Relaxed structures: P-6m2 MoC(10-10) on Fm-3m TaN(100)

5 cells of MoC(10-10) on 4 of TaN(100), with [2-423] along [011]; the film is strained by −1.6% and −4.6% in the plane and +1.7% along its normal. The learned potential PET-MAD placed the film on the substrate, for up to three pairs of terminations. DFT then relaxed up to 6 Å on each side of the interface, with the rest of the substrate held and the rest of the film rigid, and the same atoms of each slab alone.

The interface (25 C, 25 Mo, 24 N and 24 Ta atoms), relaxed in r2SCAN+rVV10:
98
Lattice="6.2063 0 0 0 6.2063 0 0 0 38.4" pbc="T T F"
N 2.826 3.003 6.915
N 5.929 3.003 6.915
N 2.826 6.106 6.915
N 5.929 6.106 6.915
Ta 1.272 1.448 7.276
Ta 4.376 1.448 7.276
Ta 1.272 4.551 7.276
Ta 4.376 4.551 7.276
Ta 2.865 3.025 9.202
Ta 5.969 3.025 9.202
Ta 2.865 6.128 9.202
Ta 5.969 6.128 9.202
N 1.314 1.476 9.453
N 4.418 1.476 9.453
N 1.314 4.58 9.453
N 4.418 4.58 9.453
N 2.802 3.011 11.456
N 5.905 3.011 11.456
N 2.802 6.114 11.456
N 5.905 6.114 11.456
Ta 1.259 1.462 11.668
Ta 4.362 1.462 11.668
Ta 1.259 4.565 11.668
Ta 4.362 4.565 11.668
N 1.466 1.282 13.742
N 4.179 1.647 13.738
Ta 6.037 2.89 13.743
N 4.57 4.383 13.747
Ta 2.93 5.994 13.727
Ta 5.821 0.031 13.765
Ta 2.714 3.143 13.751
N 1.079 4.749 13.761
Ta 4.406 1.385 15.857
Ta 1.239 1.526 15.869
Ta 1.327 4.529 15.892
Ta 4.324 4.63 15.882
N 2.869 2.983 16.005
N 5.88 3.047 15.983
N 5.976 6.088 16.043
N 2.772 6.152 15.988
N 4.427 1.408 17.955
N 1.3 1.548 17.984
N 1.262 4.542 17.997
N 4.304 4.588 17.972
Ta 5.87 2.986 18.484
Ta 2.892 3.052 18.594
Ta 5.965 6.04 18.596
Ta 2.78 0.1 18.68
C 1.158 0.199 20.303
C 3.504 1.558 20.341
C 6.173 2.784 20.435
C 2.465 3.981 20.436
C 4.943 5.344 20.4
Mo 4.293 3.385 21.211
Mo 5.535 0.93 21.253
Mo 1.779 2.15 21.277
Mo 0.549 4.64 21.258
Mo 3.041 5.87 21.282
C 2.419 0.914 22.946
C 4.896 2.158 22.931
C 1.196 3.398 22.948
C 3.679 4.63 22.948
C 6.152 5.883 22.933
Mo 4.291 0.294 23.814
Mo 0.559 1.537 23.817
Mo 3.051 2.776 23.817
Mo 5.532 4.018 23.812
Mo 1.806 5.26 23.817
C 1.188 0.294 25.498
C 3.67 1.535 25.498
C 6.153 2.777 25.498
C 2.429 4.018 25.498
C 4.912 5.259 25.498
Mo 5.53 0.917 26.374
Mo 1.806 2.158 26.374
Mo 4.288 3.399 26.374
Mo 0.565 4.641 26.374
Mo 3.047 5.882 26.374
C 2.427 0.915 28.061
C 4.909 2.156 28.061
C 1.185 3.397 28.061
C 3.668 4.639 28.061
C 6.15 5.88 28.061
Mo 4.288 0.296 28.934
Mo 0.564 1.537 28.934
Mo 3.047 2.779 28.934
Mo 5.529 4.02 28.934
Mo 1.805 5.261 28.934
C 1.184 0.293 30.636
C 3.666 1.534 30.636
C 6.149 2.776 30.636
C 2.425 4.017 30.636
C 4.908 5.258 30.636
Mo 5.528 0.915 31.416
Mo 1.804 2.157 31.416
Mo 4.287 3.398 31.416
Mo 0.563 4.639 31.416
Mo 3.046 5.88 31.416

The strained slab of P-6m2 MoC(10-10) alone (25 C and 25 Mo atoms), relaxed in r2SCAN+rVV10:
50
Lattice="6.2063 0 0 0 6.2063 0 0 0 24" pbc="T T F"
C 1.243 0.323 6.544
C 3.726 1.565 6.544
C 0.002 2.806 6.544
C 2.484 4.047 6.544
C 4.967 5.288 6.544
Mo 5.587 0.944 7.202
Mo 1.864 2.186 7.202
Mo 4.346 3.427 7.202
Mo 0.622 4.668 7.202
Mo 3.105 5.909 7.202
C 2.485 0.944 8.919
C 4.967 2.185 8.919
C 1.243 3.426 8.919
C 3.726 4.668 8.919
C 0.002 5.909 8.919
Mo 4.346 0.324 9.781
Mo 0.623 1.565 9.781
Mo 3.105 2.806 9.781
Mo 5.588 4.047 9.781
Mo 1.864 5.289 9.781
C 1.244 0.323 11.466
C 3.727 1.564 11.466
C 0.003 2.805 11.466
C 2.485 4.047 11.466
C 4.968 5.288 11.466
Mo 5.586 0.946 12.342
Mo 1.862 2.187 12.342
Mo 4.345 3.428 12.342
Mo 0.621 4.669 12.342
Mo 3.103 5.911 12.342
C 2.483 0.944 14.028
C 4.965 2.185 14.028
C 1.242 3.426 14.028
C 3.724 4.667 14.028
C 0 5.909 14.028
Mo 4.344 0.325 14.902
Mo 0.62 1.566 14.902
Mo 3.103 2.807 14.902
Mo 5.585 4.049 14.902
Mo 1.861 5.29 14.902
C 1.24 0.322 16.604
C 3.723 1.563 16.604
C 6.205 2.804 16.604
C 2.481 4.045 16.604
C 4.964 5.287 16.604
Mo 5.584 0.944 17.384
Mo 1.861 2.185 17.384
Mo 4.343 3.426 17.384
Mo 0.619 4.668 17.384
Mo 3.102 5.909 17.384
